Relaxed crystal structures

La2ThH6 (I4/mmm), relaxed in r2SCAN:
{"group": "I4/mmm", "cell": {"a": 3.937, "c": 16.922}, "sites": [["La", "4e", 0, 0, 0.334], ["Th", "2a", 0, 0, 0], ["H", "4d", 0, 0.5, 0.25], ["H", "8g", 0, 0.5, 0.0774]]}

ThHO (F-43m), relaxed in r2SCAN:
{"group": "F-43m", "cell": {"a": 5.568}, "sites": [["Th", "4a", 0, 0, 0], ["O", "4c", 0.25, 0.25, 0.25], ["H", "4d", 0.75, 0.75, 0.75]]}

YThH4 (P4/mmm), relaxed in r2SCAN:
{"group": "P4/mmm", "cell": {"a": 3.739, "c": 5.448}, "sites": [["Th", "1a", 0, 0, 0], ["Y", "1d", 0.5, 0.5, 0.5], ["H", "4i", 0, 0.5, 0.2626]]}

La3ThP4 (Pm-3m), relaxed in r2SCAN:
{"group": "Pm-3m", "cell": {"a": 6.005}, "sites": [["Th", "1a", 0, 0, 0], ["La", "3c", 0, 0.5, 0.5], ["P", "1b", 0.5, 0.5, 0.5], ["P", "3d", 0.5, 0, 0]]}

CaThH4 (P4/mmm), relaxed in PBEsol:
{"group": "P4/mmm", "cell": {"a": 3.763, "c": 5.462}, "sites": [["Th", "1a", 0, 0, 0], ["Ca", "1d", 0.5, 0.5, 0.5], ["H", "4i", 0, 0.5, 0.2501]]}

YTh2H6 (I4/mmm), relaxed in r2SCAN:
{"group": "I4/mmm", "cell": {"a": 3.763, "c": 16.551}, "sites": [["Th", "4e", 0, 0, 0.3373], ["Y", "2a", 0, 0, 0], ["H", "4d", 0, 0.5, 0.25], ["H", "8g", 0, 0.5, 0.0781]]}

LuTh2H6 (I4/mmm), relaxed in r2SCAN:
{"group": "I4/mmm", "cell": {"a": 3.706, "c": 16.533}, "sites": [["Th", "4e", 0, 0, 0.3393], ["Lu", "2a", 0, 0, 0], ["H", "4d", 0, 0.5, 0.25], ["H", "8g", 0, 0.5, 0.0738]]}

YTh2H6 (P-3m1), relaxed in PBEsol:
{"group": "P-3m1", "cell": {"a": 3.743, "c": 9.419}, "sites": [["Y", "1a", 0, 0, 0], ["Th", "2d", "1/3", "2/3", 0.3272], ["H", "2c", 0, 0, 0.2363], ["H", "2d", "1/3", "2/3", 0.0793], ["H", "2d", "1/3", "2/3", 0.5788]]}

YThH4 (I41/amd), relaxed in PBEsol:
{"group": "I4_1/amd", "origin": 2, "cell": {"a": 5.302, "c": 10.567}, "sites": [["Y", "4a", 0, 0.75, 0.125], ["Th", "4b", 0, 0.25, 0.375], ["H", "16f", 0.2389, 0, 0]]}

LaTh2H6 (I4/mmm), relaxed in r2SCAN:
{"group": "I4/mmm", "cell": {"a": 3.896, "c": 16.723}, "sites": [["Th", "4e", 0, 0, 0.3323], ["La", "2a", 0, 0, 0], ["H", "4d", 0, 0.5, 0.25], ["H", "8g", 0, 0.5, 0.0891]]}

YTh2H6 (Immm), relaxed in PBEsol:
{"group": "Immm", "cell": {"a": 3.744, "b": 11.32, "c": 5.389}, "sites": [["Y", "2a", 0, 0, 0], ["Th", "4g", 0, 0.3354, 0], ["H", "4j", 0.5, 0, 0.2386], ["H", "8l", 0, 0.1637, 0.2412]]}

YTh2H6 (Immm), relaxed in r2SCAN:
{"group": "Immm", "cell": {"a": 3.8, "b": 11.445, "c": 5.408}, "sites": [["Y", "2a", 0, 0, 0], ["Th", "4g", 0, 0.3351, 0], ["H", "4j", 0.5, 0, 0.2398], ["H", "8l", 0, 0.1638, 0.2432]]}

Th2ScH6 (Immm), relaxed in r2SCAN:
{"group": "Immm", "cell": {"a": 3.722, "b": 11.237, "c": 5.256}, "sites": [["Sc", "2a", 0, 0, 0], ["Th", "4g", 0, 0.3375, 0], ["H", "4j", 0.5, 0, 0.222], ["H", "8l", 0, 0.1577, 0.2312]]}

YTh2H6 (Cmmm), relaxed in r2SCAN:
{"group": "Cmmm", "cell": {"a": 16.148, "b": 5.382, "c": 5.399}, "sites": [["Th", "2a", 0, 0, 0], ["Y", "4g", 0.3301, 0, 0], ["Th", "2c", 0.5, 0, 0.5], ["Th", "4h", 0.168, 0, 0.5], ["H", "8m", 0.25, 0.25, 0.2409], ["H", "16r", 0.0863, 0.257, 0.2421]]}

YTh2H6 (P-62m), relaxed in r2SCAN:
{"group": "P-62m", "cell": {"a": 6.134, "c": 3.365}, "sites": [["Y", "1b", 0, 0, 0.5], ["Th", "2c", "1/3", "2/3", 0], ["H", "3f", 0.2432, 0, 0], ["H", "3g", 0.6187, 0, 0.5]]}
